Relaxed crystal structures

LiPd6B (R-3), relaxed in r2SCAN:
{"group": "R-3", "cell": {"a": 7.501, "c": 6.884}, "sites": [["Li", "3a", 0, 0, 0], ["B", "3b", 0, 0, 0.5], ["Pd", "18f", 0.137, 0.4213, 0.9952]]}

LiPt6B (R-3), relaxed in r2SCAN:
{"group": "R-3", "cell": {"a": 7.557, "c": 6.905}, "sites": [["Li", "3a", 0, 0, 0], ["B", "3b", 0, 0, 0.5], ["Pt", "18f", 0.1337, 0.4153, 0.9969]]}

LiRh6B (R-3), relaxed in r2SCAN:
{"group": "R-3", "cell": {"a": 7.283, "c": 6.721}, "sites": [["Li", "3a", 0, 0, 0], ["B", "3b", 0, 0, 0.5], ["Rh", "18f", 0.1332, 0.4137, 0.9918]]}

LiPt6Be (R-3), relaxed in r2SCAN:
{"group": "R-3", "cell": {"a": 7.508, "c": 7.078}, "sites": [["Li", "3a", 0, 0, 0], ["Be", "3b", 0, 0, 0.5], ["Pt", "18f", 0.1209, 0.4077, 0.9895]]}
